Relaxed point defects in Nb5Si3 (P63/mcm)

Each is one defect in a periodic cell, named by the atoms that it adds and removes. Nearby atoms may have rearranged, and its site needn't be the most stable one. Unless it was free, the lattice is the bulk crystal's, which may come from another functional.

Cu in place of one Nb atom (CuNb59Si36), relaxed in r2SCAN:
96
Lattice="0 0 10.4991 11.3351 6.5444 0 -11.3351 6.5444 0" pbc="T T T"
Nb -3.756 2.195 0
Nb 3.756 2.195 0
Nb -7.557 4.363 0.034
Cu 0 4.363 0
Nb 0 8.7 0
Nb -0.916 1.619 1.261
Si 1.477 2.626 1.307
Si -2.243 3.952 1.307
Si 5.253 3.971 1.279
Nb 2.834 4.941 1.261
Si -6.749 6.543 1.326
Nb -1.918 6.528 1.261
Si 0.766 6.511 1.307
Nb 5.66 6.54 1.281
Si 8.369 6.554 1.279
Nb -4.716 8.176 1.281
Si -2.287 9.108 1.279
Si 5.263 9.118 1.326
Si 1.486 10.516 1.326
Nb -0.945 11.461 1.281
Nb -4.683 4.921 1.423
Nb -9.476 6.572 1.423
Nb 2.825 8.14 1.423
Nb -3.782 2.187 2.628
Nb 0 4.363 2.602
Nb 7.557 4.363 2.582
Nb -7.56 8.72 2.628
Nb 0.007 8.726 2.628
Nb -7.557 4.363 2.665
Nb 0.967 1.651 3.916
Si -1.47 2.562 3.94
Si 2.295 3.99 3.94
Nb -2.832 4.882 3.916
Nb 4.726 4.917 3.877
Si -0.825 6.536 3.94
Si 6.757 6.548 3.91
Nb 9.452 6.537 3.877
Nb 1.866 6.556 3.916
Nb -2.843 8.179 3.877
Si -5.271 9.122 3.91
Si -1.486 10.507 3.91
Si -5.267 3.973 3.986
Si -8.364 6.541 3.986
Nb -5.68 6.547 3.979
Nb 4.731 8.19 3.979
Si 2.295 9.119 3.986
Nb 0.949 11.441 3.979
Nb -3.774 2.184 5.25
Nb 3.774 2.184 5.25
Nb 0 4.363 5.25
Nb 7.557 4.363 5.205
Nb 0 8.721 5.25
Nb -7.557 4.363 5.294
Si 5.267 3.973 6.513
Nb 5.68 6.547 6.521
Si 8.364 6.541 6.513
Nb -4.731 8.19 6.521
Si -2.295 9.119 6.513
Nb -0.949 11.441 6.521
Nb -0.967 1.651 6.584
Si 1.47 2.562 6.559
Si -2.295 3.99 6.559
Nb -4.726 4.917 6.622
Nb 2.832 4.882 6.584
Nb -9.452 6.537 6.622
Si -6.757 6.548 6.589
Si 0.825 6.536 6.559
Nb -1.866 6.556 6.584
Nb 2.843 8.179 6.622
Si 5.271 9.122 6.589
Si 1.486 10.507 6.589
Nb 7.557 4.363 7.834
Nb 3.782 2.187 7.871
Nb -7.557 4.363 7.917
Nb 0 4.363 7.898
Nb -0.007 8.726 7.871
Nb 7.56 8.72 7.871
Nb 4.683 4.921 9.076
Nb 9.476 6.572 9.076
Nb -2.825 8.14 9.076
Nb 0.916 1.619 9.238
Si -1.477 2.626 9.192
Si -5.253 3.971 9.22
Si 2.243 3.952 9.192
Nb -2.834 4.941 9.238
Nb -5.66 6.54 9.218
Si -0.766 6.511 9.192
Nb 1.918 6.528 9.238
Si 6.749 6.543 9.173
Si -8.369 6.554 9.22
Nb 4.716 8.176 9.218
Si -5.263 9.118 9.173
Si 2.287 9.108 9.22
Si -1.486 10.516 9.173
Nb 0.945 11.461 9.218
Nb 7.557 4.363 10.465

Cu in place of one Si atom (CuNb60Si35), relaxed in r2SCAN:
96
Lattice="0 0 10.4991 11.3351 6.5444 0 -11.3351 6.5444 0" pbc="T T T"
Nb 3.768 2.191 0.006
Nb -0.035 4.341 0.004
Nb -0.028 8.706 0.005
Nb 7.532 8.708 0.003
Nb -3.809 10.885 0
Nb 3.753 10.857 0.006
Nb 2.804 4.895 1.241
Nb -0.963 11.422 1.247
Nb -0.974 1.626 1.297
Si 1.469 2.55 1.305
Si -2.313 3.954 1.33
Si 5.25 3.966 1.337
Nb -4.758 4.88 1.253
Cu -6.851 6.531 1.296
Si 0.748 6.53 1.31
Si 8.328 6.532 1.304
Nb -4.771 8.171 1.278
Nb 2.793 8.151 1.303
Si -2.328 9.091 1.3
Si 5.234 9.079 1.304
Si 1.481 10.491 1.34
Nb -9.539 6.519 1.411
Nb 5.617 6.522 1.426
Nb -1.988 6.522 1.467
Nb -3.791 2.189 2.624
Nb 3.771 2.205 2.622
Nb 0.011 4.361 2.626
Nb -0.02 8.731 2.627
Nb -3.76 10.905 2.624
Nb 3.802 10.886 2.623
Nb -5.552 6.572 3.776
Nb 1.947 6.572 3.83
Nb 9.523 6.568 3.803
Si -1.466 2.591 3.917
Si -5.237 3.999 3.945
Si 2.325 4.003 3.945
Nb 4.768 4.931 3.949
Si -8.299 6.56 3.911
Si 6.804 6.562 3.942
Si -5.248 9.14 3.908
Si 2.309 9.138 3.911
Nb 0.979 1.662 4.018
Nb -2.795 4.924 3.976
Si -0.76 6.56 3.951
Nb -2.809 8.208 4.012
Nb 4.752 8.202 4.018
Si -1.453 10.546 3.957
Nb 0.987 11.471 3.976
Nb -3.743 2.204 5.25
Nb 3.818 2.211 5.247
Nb -7.532 4.38 5.249
Nb 0.03 4.382 5.249
Nb 7.584 4.389 5.247
Nb 0.037 8.751 5.25
Nb -0.901 1.665 6.522
Si 1.533 2.624 6.545
Nb -9.384 6.568 6.508
Si -6.696 6.562 6.539
Nb -1.862 6.565 6.492
Si 0.84 6.561 6.544
Nb 5.707 6.569 6.5
Si 8.404 6.563 6.546
Nb -4.686 8.225 6.522
Nb 2.865 8.217 6.525
Si -2.248 9.172 6.547
Si -2.265 3.976 6.579
Si 5.282 3.99 6.58
Si 5.306 9.167 6.557
Si 1.511 10.53 6.58
Nb -4.645 4.99 6.73
Nb 2.897 4.99 6.719
Nb -0.874 11.537 6.717
Nb -7.553 4.38 7.879
Nb 0.004 4.378 7.876
Nb 7.562 4.382 7.872
Nb -7.56 8.711 7.878
Nb 0.001 8.711 7.879
Nb 7.561 8.712 7.877
Nb 0.88 1.55 9.009
Nb -2.911 8.095 9.015
Nb 4.666 8.102 9.031
Si -1.5 2.562 9.175
Si -5.301 3.93 9.206
Si 2.255 3.924 9.205
Nb -2.865 4.872 9.209
Nb 4.695 4.885 9.229
Si -0.846 6.53 9.207
Nb 1.849 6.523 9.246
Si 6.725 6.531 9.206
Si -5.285 9.109 9.167
Si 2.276 9.103 9.181
Si -1.522 10.468 9.199
Nb 0.92 11.418 9.221
Si -8.383 6.53 9.268
Nb -5.683 6.527 9.25
Nb 9.425 6.526 9.26

Rh in place of one Nb atom (Nb59RhSi36), relaxed in r2SCAN:
96
Lattice="0 0 10.4991 11.3351 6.5444 0 -11.3351 6.5444 0" pbc="T T T"
Nb -3.797 2.192 0.001
Nb -0.001 4.331 0.007
Nb 7.538 4.355 0.001
Nb -0.001 8.761 0.007
Nb -0.996 1.58 1.311
Si 1.462 2.445 1.304
Si -2.294 3.964 1.321
Si 5.236 3.963 1.289
Nb 2.767 4.849 1.272
Nb -4.73 4.922 1.279
Si -6.798 6.546 1.323
Si 0.766 6.546 1.298
Si 8.244 6.546 1.325
Nb -4.73 8.17 1.279
Nb 2.766 8.242 1.271
Si -2.294 9.128 1.32
Si 5.236 9.129 1.289
Si 1.462 10.647 1.305
Nb -0.995 11.512 1.311
Rh -9.406 6.545 1.354
Nb -1.929 6.546 1.408
Nb 5.496 6.546 1.461
Nb -3.791 2.2 2.631
Nb 3.786 2.191 2.626
Nb 0.029 4.331 2.623
Nb 0.029 8.761 2.623
Nb -3.791 10.891 2.631
Nb 3.786 10.901 2.626
Nb 2.062 6.546 3.752
Si -1.477 2.574 3.945
Si -5.243 3.993 3.949
Nb -2.79 4.918 3.948
Si -8.36 6.546 3.884
Nb -5.671 6.546 3.86
Si -0.722 6.546 3.922
Si 6.779 6.546 3.947
Nb 9.478 6.546 3.854
Nb -2.79 8.174 3.947
Si -5.243 9.099 3.949
Si -1.477 10.518 3.945
Nb 0.94 1.615 3.984
Si 2.313 3.958 3.979
Nb 4.749 4.894 3.98
Nb 4.749 8.198 3.98
Si 2.313 9.133 3.979
Nb 0.94 11.477 3.985
Nb -7.54 4.392 5.244
Nb -7.54 8.7 5.244
Nb -3.755 2.187 5.258
Nb 0.027 4.364 5.254
Nb 0.027 8.727 5.254
Nb -3.755 10.904 5.258
Nb -9.423 6.546 6.509
Nb -1.826 6.546 6.503
Nb 5.697 6.546 6.5
Nb -0.906 1.649 6.588
Si 1.514 2.589 6.567
Si -2.271 3.971 6.575
Si 5.292 3.95 6.556
Nb -4.691 4.919 6.593
Nb 2.879 4.895 6.605
Si -6.72 6.546 6.56
Si 0.867 6.546 6.565
Si 8.401 6.546 6.565
Nb -4.691 8.173 6.592
Nb 2.879 8.196 6.605
Si -2.271 9.121 6.575
Si 5.292 9.141 6.556
Si 1.515 10.502 6.567
Nb -0.905 11.443 6.588
Nb -7.55 4.38 7.864
Nb 0.006 4.378 7.881
Nb 7.558 4.379 7.878
Nb -7.55 8.712 7.864
Nb 0.006 8.713 7.881
Nb 7.558 8.713 7.878
Nb 0.91 1.602 9.138
Nb 4.687 4.906 9.125
Nb 4.687 8.185 9.125
Nb 0.91 11.489 9.137
Si -1.499 2.576 9.184
Si 2.275 3.945 9.158
Si -5.278 3.968 9.18
Nb -2.843 4.905 9.189
Si -8.385 6.546 9.155
Si -0.807 6.546 9.225
Si 6.71 6.546 9.207
Nb -2.843 8.186 9.188
Si -5.278 9.123 9.18
Si 2.275 9.147 9.158
Si -1.499 10.515 9.184
Nb -5.706 6.546 9.253
Nb 1.921 6.546 9.3
Nb 9.425 6.546 9.28
Nb -7.571 4.383 10.485
Nb -7.571 8.708 10.485

Rh in place of one Si atom (Nb60RhSi35), relaxed in r2SCAN:
96
Lattice="0 0 10.4991 11.3351 6.5444 0 -11.3351 6.5444 0" pbc="T T T"
Nb -3.769 2.181 0.002
Nb 0.014 4.345 0.006
Nb 0.002 8.735 0.018
Nb 3.808 10.847 0.012
Nb -0.932 1.636 1.324
Si 1.491 2.564 1.333
Si -2.29 3.958 1.323
Si 5.271 3.983 1.256
Nb -4.723 4.861 1.314
Nb 2.826 4.911 1.274
Nb -9.507 6.528 1.295
Rh -6.803 6.54 1.292
Nb -1.883 6.538 1.304
Si 0.797 6.535 1.29
Nb 5.7 6.534 1.281
Si 8.385 6.541 1.289
Nb -4.721 8.213 1.344
Si -2.288 9.122 1.342
Si 5.269 9.084 1.344
Si 1.512 10.484 1.32
Nb -0.913 11.44 1.321
Nb 2.861 8.095 1.417
Nb 3.779 2.229 2.607
Nb -0.016 4.376 2.625
Nb 7.549 4.377 2.608
Nb 0.003 8.696 2.64
Nb 7.559 8.712 2.627
Nb 3.772 10.847 2.64
Nb 4.673 4.983 3.786
Si -1.496 2.583 3.925
Si -5.281 3.96 3.918
Si 2.266 3.965 3.905
Nb -2.872 4.902 3.924
Si -8.359 6.542 3.879
Si 6.755 6.549 3.948
Nb 9.455 6.548 3.862
Nb -5.654 6.553 3.909
Si -5.294 9.153 3.925
Si -1.494 10.505 3.904
Si -0.857 6.546 3.965
Nb 1.837 6.534 3.996
Nb -2.882 8.192 3.966
Nb 4.715 8.161 4.032
Si 2.283 9.101 3.982
Nb 0.944 11.424 3.958
Nb 0.915 1.621 4.052
Nb 3.763 2.198 5.231
Nb -0.019 4.362 5.249
Nb 7.565 4.386 5.239
Nb -0.023 8.734 5.262
Nb 7.556 8.723 5.255
Nb 3.782 10.901 5.26
Nb -0.923 1.66 6.536
Si 5.252 4.005 6.519
Nb -4.719 4.903 6.494
Nb 2.82 4.952 6.479
Si -6.739 6.553 6.536
Nb -4.721 8.221 6.491
Nb -0.906 11.48 6.476
Si 1.507 2.604 6.59
Si -2.299 3.972 6.562
Si 0.751 6.552 6.557
Nb 5.686 6.561 6.588
Si 8.391 6.554 6.565
Nb 2.821 8.174 6.61
Si -2.289 9.149 6.579
Si 5.265 9.119 6.602
Si 1.502 10.509 6.571
Nb -9.425 6.554 6.652
Nb -2.014 6.557 6.752
Nb -3.758 2.18 7.878
Nb -7.548 4.361 7.888
Nb -0.013 4.38 7.882
Nb 7.561 4.378 7.861
Nb -7.527 8.741 7.86
Nb 0.004 8.724 7.895
Nb 0.982 1.645 9.139
Si 2.301 3.986 9.139
Nb -5.573 6.546 9.113
Nb 1.892 6.546 9.101
Si -1.462 2.565 9.19
Si -5.249 3.971 9.177
Nb -2.817 4.893 9.229
Nb 4.742 4.914 9.177
Si -0.791 6.546 9.249
Si 6.78 6.547 9.18
Nb 9.481 6.55 9.222
Nb -2.81 8.209 9.217
Nb 4.746 8.177 9.226
Si -5.248 9.122 9.193
Si 2.306 9.1 9.227
Si -1.456 10.535 9.159
Nb 0.991 11.435 9.177
Si -8.3 6.544 9.265
Nb 3.779 2.231 10.479
Nb -3.747 10.909 10.481

Ni in place of one Nb atom (Nb59NiSi36), relaxed in r2SCAN:
96
Lattice="0 0 10.4991 11.3351 6.5444 0 -11.3351 6.5444 0" pbc="T T T"
Nb -3.715 2.218 0.001
Ni 0.294 4.533 0.001
Nb 0.038 8.735 0.014
Nb -3.741 10.912 0.006
Si 1.499 2.701 1.205
Si 0.826 6.522 1.231
Nb -0.913 1.689 1.253
Si 5.302 3.954 1.334
Nb -1.863 6.545 1.267
Nb 5.692 6.544 1.256
Nb -9.415 6.597 1.265
Si -6.715 6.563 1.3
Si 8.401 6.569 1.292
Nb -4.668 8.183 1.285
Nb 2.839 8.209 1.276
Si -2.244 9.147 1.315
Si 5.291 9.15 1.275
Si 1.499 10.545 1.335
Si -2.257 3.983 1.359
Nb -0.886 11.544 1.448
Nb -4.662 4.975 1.488
Nb 2.96 5.06 1.498
Nb 3.753 2.179 2.615
Nb -7.556 4.376 2.622
Nb -0.004 4.394 2.586
Nb 7.564 4.381 2.627
Nb 0.007 8.709 2.635
Nb 7.525 8.709 2.629
Nb 0.888 1.582 3.72
Nb -2.88 8.125 3.824
Nb 4.637 8.078 3.76
Si -1.509 2.571 3.894
Si -8.402 6.538 3.944
Si -5.284 9.098 3.898
Si 2.265 9.116 3.922
Si -1.519 10.48 3.945
Si -5.319 3.918 3.967
Si 2.244 3.946 3.965
Nb -2.885 4.873 4.006
Nb 4.695 4.865 3.961
Nb -5.714 6.519 3.984
Si -0.854 6.524 3.985
Nb 1.842 6.536 3.983
Si 6.71 6.525 3.972
Nb 9.406 6.534 3.991
Nb 0.912 11.434 3.989
Nb -7.576 8.707 5.242
Nb -3.812 10.872 5.25
Nb -0.045 4.337 5.25
Nb -0.026 8.718 5.259
Nb 7.532 8.712 5.251
Nb 3.731 10.896 5.251
Nb -1 1.61 6.495
Si 1.444 2.543 6.516
Nb -4.752 4.879 6.51
Nb 2.803 4.873 6.517
Si 0.761 6.515 6.535
Si 8.291 6.523 6.535
Nb -4.756 8.161 6.512
Nb 2.782 8.178 6.538
Si 5.228 9.093 6.529
Nb -0.991 11.425 6.518
Si 5.249 3.948 6.579
Si -2.307 3.952 6.607
Si -6.798 6.534 6.557
Si -2.318 9.087 6.557
Si 1.459 10.508 6.603
Nb -9.518 6.533 6.677
Nb 5.536 6.521 6.743
Nb -1.965 6.522 6.781
Nb 3.767 2.196 7.866
Nb 0.025 4.344 7.914
Nb -7.538 4.36 7.875
Nb -0.014 8.705 7.886
Nb 7.527 8.707 7.872
Nb -3.766 10.901 7.879
Nb 2.083 6.578 9.001
Nb 9.536 6.563 9.012
Si -1.458 2.598 9.141
Nb -5.558 6.549 9.053
Nb 0.959 1.659 9.233
Si -5.224 3.99 9.21
Nb -2.772 4.909 9.247
Nb 4.751 4.898 9.227
Si -8.314 6.572 9.186
Si 6.791 6.551 9.227
Nb -2.773 8.181 9.236
Nb 4.734 8.201 9.246
Si -5.232 9.114 9.166
Si 2.297 9.158 9.167
Si -1.452 10.536 9.201
Nb 0.974 11.498 9.217
Si 2.283 3.999 9.271
Si -0.689 6.492 9.295
Nb 3.805 2.21 10.487
Nb -7.534 4.393 10.496

Ni in place of one Si atom (Nb60NiSi35), relaxed in r2SCAN:
96
Lattice="0 0 10.4991 11.3351 6.5444 0 -11.3351 6.5444 0" pbc="T T T"
Nb 3.774 2.18 0.009
Nb -0.032 4.338 0.004
Nb -0.027 8.71 0.005
Nb 7.536 8.705 0.005
Nb -3.803 10.887 0.004
Nb 3.759 10.87 0.008
Nb 2.804 4.895 1.246
Nb -0.974 1.628 1.319
Si 1.471 2.543 1.299
Si -2.317 3.955 1.329
Si 5.25 3.968 1.329
Nb -4.773 4.874 1.267
Nb -9.446 6.524 1.341
Ni -6.851 6.533 1.314
Si 0.753 6.531 1.31
Si 8.329 6.532 1.321
Nb -4.783 8.17 1.287
Nb 2.791 8.156 1.308
Si -2.334 9.085 1.305
Si 5.233 9.075 1.293
Si 1.48 10.506 1.336
Nb -0.97 11.415 1.265
Nb -1.965 6.519 1.427
Nb 5.612 6.52 1.421
Nb -3.798 2.192 2.626
Nb 3.774 2.209 2.619
Nb 0.013 4.358 2.623
Nb -0.019 8.737 2.625
Nb -3.767 10.901 2.628
Nb 3.807 10.887 2.616
Nb -5.61 6.569 3.776
Nb 1.948 6.576 3.835
Nb 9.496 6.568 3.837
Si -1.473 2.593 3.917
Nb 4.767 4.923 3.947
Si -8.317 6.561 3.885
Si -0.763 6.56 3.934
Si 6.793 6.562 3.94
Si -5.25 9.129 3.918
Si 2.304 9.147 3.914
Nb 0.972 1.666 4.008
Si -5.241 4.005 3.955
Si 2.324 4.003 3.952
Nb -2.801 4.928 3.968
Nb -2.811 8.207 4.011
Nb 4.747 8.207 4.013
Si -1.46 10.546 3.959
Nb 0.973 11.479 3.976
Nb 3.813 2.201 5.245
Nb -7.538 4.391 5.245
Nb 0.028 4.383 5.247
Nb 0.033 8.75 5.249
Nb -3.748 2.201 5.251
Nb 7.582 4.389 5.25
Nb -0.902 1.664 6.511
Si 1.533 2.624 6.542
Nb -9.383 6.569 6.51
Nb -1.861 6.564 6.49
Si 0.84 6.561 6.546
Nb 5.703 6.568 6.505
Nb -4.686 8.22 6.53
Nb 2.863 8.22 6.519
Si -2.25 9.169 6.547
Si -2.265 3.975 6.573
Si 5.282 3.988 6.573
Si -6.695 6.561 6.554
Si 8.401 6.561 6.556
Si 5.303 9.167 6.55
Si 1.51 10.531 6.576
Nb -4.645 4.988 6.723
Nb 2.898 4.989 6.722
Nb -0.879 11.527 6.71
Nb -7.549 4.372 7.877
Nb 0.005 4.376 7.876
Nb 7.561 4.378 7.876
Nb -7.555 8.721 7.877
Nb 0.003 8.712 7.879
Nb 7.563 8.714 7.878
Nb 0.889 1.549 9.016
Nb -2.907 8.099 9.017
Nb 4.669 8.105 9.029
Si -1.495 2.559 9.179
Si -5.297 3.931 9.209
Si 2.259 3.923 9.21
Nb -2.861 4.869 9.201
Nb 4.7 4.88 9.227
Si -8.369 6.531 9.236
Si -0.842 6.53 9.209
Nb 1.854 6.523 9.243
Si 6.728 6.531 9.201
Si -5.282 9.106 9.175
Si 2.278 9.106 9.185
Si -1.517 10.471 9.2
Nb 0.928 11.424 9.213
Nb -5.679 6.525 9.307
Nb 9.435 6.525 9.272

Li in place of one Nb atom (LiNb59Si36), relaxed in r2SCAN:
96
Lattice="0 0 10.4991 11.3351 6.5444 0 -11.3351 6.5444 0" pbc="T T T"
Nb -3.785 2.197 0.004
Nb 0 4.354 0.006
Nb 0 8.738 0.006
Nb -3.786 10.895 0.004
Nb -1.033 1.659 1.313
Si 1.454 2.495 1.314
Si -2.314 3.997 1.313
Si 5.229 3.977 1.314
Nb -4.749 4.892 1.313
Nb 2.762 4.857 1.313
Li -9.509 6.546 1.313
Si -6.766 6.546 1.314
Nb -1.917 6.546 1.314
Si 0.777 6.546 1.313
Nb 5.615 6.546 1.312
Si 8.282 6.546 1.314
Nb -4.749 8.2 1.313
Nb 2.762 8.235 1.313
Si -2.314 9.095 1.313
Si 5.23 9.114 1.313
Si 1.454 10.596 1.314
Nb -1.033 11.433 1.312
Nb -3.785 2.197 2.623
Nb 3.76 2.183 2.632
Nb 0 4.354 2.62
Nb 0 8.738 2.62
Nb -3.786 10.894 2.623
Nb 3.76 10.909 2.632
Nb -5.665 6.546 3.827
Nb 1.953 6.546 3.826
Nb 9.515 6.545 3.807
Si -1.49 2.59 3.944
Si -5.268 3.968 3.937
Si -0.784 6.546 3.912
Si 6.763 6.546 3.921
Si -5.268 9.123 3.937
Si -1.491 10.502 3.943
Nb 0.924 1.613 4.006
Si 2.295 3.963 3.965
Nb -2.837 4.925 3.99
Nb 4.72 4.916 3.985
Si -8.371 6.546 4.003
Nb -2.837 8.167 3.988
Nb 4.719 8.175 3.985
Si 2.294 9.13 3.965
Nb 0.922 11.481 4.008
Nb 0.017 4.377 5.25
Nb -3.763 2.172 5.252
Nb -7.535 4.371 5.259
Nb 7.572 4.374 5.252
Nb -7.535 8.721 5.259
Nb 0.016 8.715 5.25
Nb -0.894 1.661 6.563
Si 1.523 2.594 6.563
Si -2.269 3.969 6.562
Si 5.292 3.968 6.562
Nb -4.689 4.902 6.565
Nb 2.87 4.899 6.563
Nb -9.399 6.546 6.562
Si -6.699 6.546 6.563
Nb -1.815 6.545 6.56
Si 0.862 6.546 6.563
Nb 5.742 6.546 6.564
Si 8.429 6.546 6.565
Nb -4.689 8.189 6.565
Nb 2.869 8.194 6.563
Si -2.27 9.121 6.562
Si 5.292 9.124 6.562
Si 1.522 10.498 6.563
Nb -0.895 11.428 6.564
Nb -3.764 2.174 7.873
Nb -7.535 4.37 7.868
Nb 0.016 4.377 7.875
Nb 7.571 4.373 7.873
Nb -7.534 8.722 7.868
Nb 0.016 8.715 7.875
Nb 0.923 1.612 9.12
Nb -2.839 4.925 9.134
Nb 4.719 4.917 9.141
Si -8.371 6.546 9.123
Nb -2.839 8.167 9.135
Nb 4.718 8.175 9.14
Nb 0.922 11.482 9.119
Si -1.491 2.59 9.182
Si -5.269 3.967 9.191
Si 2.294 3.962 9.161
Si -0.786 6.546 9.213
Si 6.763 6.546 9.203
Si -5.269 9.124 9.191
Si 2.294 9.13 9.16
Si -1.492 10.501 9.183
Nb -5.665 6.546 9.301
Nb 1.952 6.546 9.298
Nb 9.516 6.545 9.318
Nb 3.759 2.182 10.494
Nb 3.759 10.909 10.494

Li in place of one Si atom (LiNb60Si35), relaxed in r2SCAN:
96
Lattice="0 0 10.4991 11.3351 6.5444 0 -11.3351 6.5444 0" pbc="T T T"
Nb -3.777 2.186 0.009
Nb 3.765 2.205 0.002
Nb -7.544 4.366 0.041
Nb -1.997 6.55 1.146
Nb -0.939 1.647 1.315
Si 1.494 2.607 1.3
Si -2.305 3.971 1.29
Si 5.25 4.005 1.25
Nb 2.814 4.953 1.302
Nb -9.742 6.55 1.298
Si 0.756 6.548 1.335
Si 8.35 6.548 1.325
Nb 5.669 6.563 1.306
Nb -4.742 8.182 1.324
Si -2.311 9.127 1.299
Si 5.267 9.122 1.345
Si 1.49 10.492 1.28
Nb -0.946 11.445 1.308
Nb -4.725 4.939 1.351
Nb 2.825 8.15 1.364
Li -6.914 6.549 1.454
Nb -3.766 2.183 2.636
Nb 3.791 2.249 2.627
Nb -0.013 4.35 2.6
Nb 7.548 4.361 2.614
Nb 0.006 8.74 2.615
Nb 3.758 10.835 2.665
Si -8.313 6.541 3.821
Si -0.835 6.542 3.824
Nb 9.501 6.54 3.804
Si -5.264 3.959 3.942
Si 2.289 3.97 3.918
Nb -2.838 4.879 3.91
Nb 4.736 4.906 3.89
Nb 1.847 6.529 3.949
Si 6.779 6.541 3.919
Nb -2.833 8.204 3.912
Si -1.466 10.516 3.943
Nb 0.971 1.648 3.999
Si -1.466 2.562 3.964
Nb 4.748 8.163 3.969
Si -5.257 9.117 3.952
Si 2.308 9.083 4.012
Nb 0.983 11.412 4.006
Nb -5.526 6.537 4.155
Nb -0.007 4.386 5.221
Nb 7.587 4.38 5.234
Nb -7.536 8.695 5.248
Nb -0.008 8.689 5.234
Nb -7.518 4.381 5.285
Nb 7.576 8.707 5.257
Nb -2.04 6.547 6.376
Si 1.521 2.598 6.542
Si -2.273 3.937 6.536
Si 5.281 3.976 6.494
Nb 2.845 4.938 6.488
Nb -9.405 6.536 6.493
Nb 5.72 6.544 6.538
Si -2.271 9.155 6.546
Si 1.536 10.463 6.535
Nb -0.876 1.617 6.601
Nb -4.696 4.888 6.626
Si 0.768 6.538 6.572
Si 8.428 6.544 6.551
Si 5.285 9.107 6.582
Nb -0.873 11.461 6.564
Si -6.722 6.544 6.694
Nb 2.893 8.065 6.739
Nb -4.691 8.196 6.655
Nb 3.79 2.223 7.88
Nb 0 4.354 7.854
Nb 7.564 4.391 7.858
Nb 0.016 8.731 7.869
Nb 7.58 8.709 7.881
Nb 3.781 10.872 7.918
Nb 4.686 5.005 9.027
Nb 0.956 1.67 9.116
Nb -2.842 4.887 9.12
Si -0.847 6.549 9.094
Nb -2.854 8.214 9.123
Nb 0.943 11.442 9.076
Si -1.478 2.577 9.192
Si -5.263 3.965 9.221
Si 2.285 3.993 9.193
Si -8.336 6.55 9.238
Nb 1.836 6.553 9.205
Si 6.781 6.556 9.189
Si -5.284 9.167 9.219
Si -1.484 10.513 9.171
Nb 9.519 6.545 9.337
Nb 4.732 8.181 9.255
Si 2.286 9.12 9.282
Nb -5.567 6.56 9.379
Nb -0.02 4.392 10.474
Nb 7.56 4.379 10.488
Nb -0.035 8.704 10.491

Pt in place of one Nb atom (Nb59PtSi36), relaxed in r2SCAN:
96
Lattice="0 0 10.4991 11.3351 6.5444 0 -11.3351 6.5444 0" pbc="T T T"
Nb -3.791 2.196 0.001
Nb 0.011 4.333 0.003
Nb 0.011 8.758 0.003
Nb -3.791 10.896 0.001
Nb -0.984 1.572 1.313
Si 1.467 2.484 1.313
Si -2.286 3.959 1.314
Si 5.233 3.957 1.312
Nb -4.712 4.911 1.31
Nb 2.767 4.855 1.307
Pt -9.574 6.547 1.313
Si -6.75 6.545 1.314
Nb -1.926 6.546 1.324
Si 0.765 6.546 1.309
Nb 5.54 6.545 1.332
Si 8.257 6.546 1.314
Nb -4.712 8.179 1.311
Nb 2.767 8.236 1.307
Si -2.286 9.132 1.315
Si 5.232 9.134 1.312
Si 1.467 10.609 1.313
Nb -0.985 11.519 1.313
Nb -3.791 2.196 2.628
Nb 0.014 4.334 2.622
Nb -7.566 4.386 2.634
Nb -7.566 8.705 2.634
Nb 0.014 8.758 2.622
Nb -3.79 10.896 2.628
Nb 1.985 6.546 3.783
Si -1.48 2.569 3.941
Si -5.261 3.981 3.938
Nb -2.813 4.908 3.944
Nb -5.686 6.546 3.865
Si -0.765 6.546 3.915
Si 6.743 6.546 3.927
Nb 9.446 6.546 3.876
Nb -2.813 8.184 3.944
Si -5.26 9.111 3.939
Si -1.48 10.523 3.942
Nb 0.938 1.603 3.97
Si 2.296 3.954 3.972
Nb 4.722 4.896 3.988
Si -8.354 6.546 4.014
Nb 4.722 8.195 3.989
Si 2.296 9.138 3.972
Nb 0.938 11.488 3.967
Nb 0.016 4.369 5.25
Nb 0.016 8.723 5.25
Nb -3.764 2.18 5.252
Nb -7.54 4.371 5.256
Nb -7.54 8.721 5.256
Nb -3.764 10.912 5.252
Nb -0.906 1.652 6.565
Si 1.515 2.59 6.564
Si -2.275 3.973 6.564
Si 5.293 3.959 6.564
Nb -4.698 4.923 6.566
Nb 2.874 4.898 6.564
Nb -9.438 6.546 6.558
Si -6.734 6.546 6.562
Nb -1.822 6.546 6.554
Si 0.863 6.546 6.561
Nb 5.71 6.546 6.561
Si 8.402 6.546 6.563
Nb -4.697 8.169 6.567
Nb 2.873 8.195 6.564
Si -2.274 9.119 6.565
Si 5.293 9.133 6.564
Si 1.514 10.502 6.564
Nb -0.905 11.442 6.566
Nb -3.767 2.177 7.877
Nb -7.541 4.37 7.869
Nb 0.014 4.372 7.876
Nb 7.569 4.371 7.877
Nb -7.54 8.721 7.869
Nb 0.014 8.72 7.876
Nb 4.717 4.897 9.139
Si -8.357 6.546 9.105
Nb 4.716 8.194 9.137
Nb 0.934 1.603 9.155
Si -1.483 2.57 9.184
Si -5.264 3.978 9.188
Si 2.292 3.953 9.152
Nb -2.82 4.906 9.182
Si -0.776 6.546 9.212
Si 6.736 6.546 9.208
Nb -2.819 8.186 9.183
Si -5.264 9.113 9.189
Si 2.292 9.138 9.151
Si -1.482 10.522 9.184
Nb 0.935 11.488 9.158
Nb -5.69 6.546 9.261
Nb 1.967 6.546 9.327
Nb 9.44 6.546 9.25
Nb -7.569 4.388 10.49
Nb -7.569 8.703 10.491
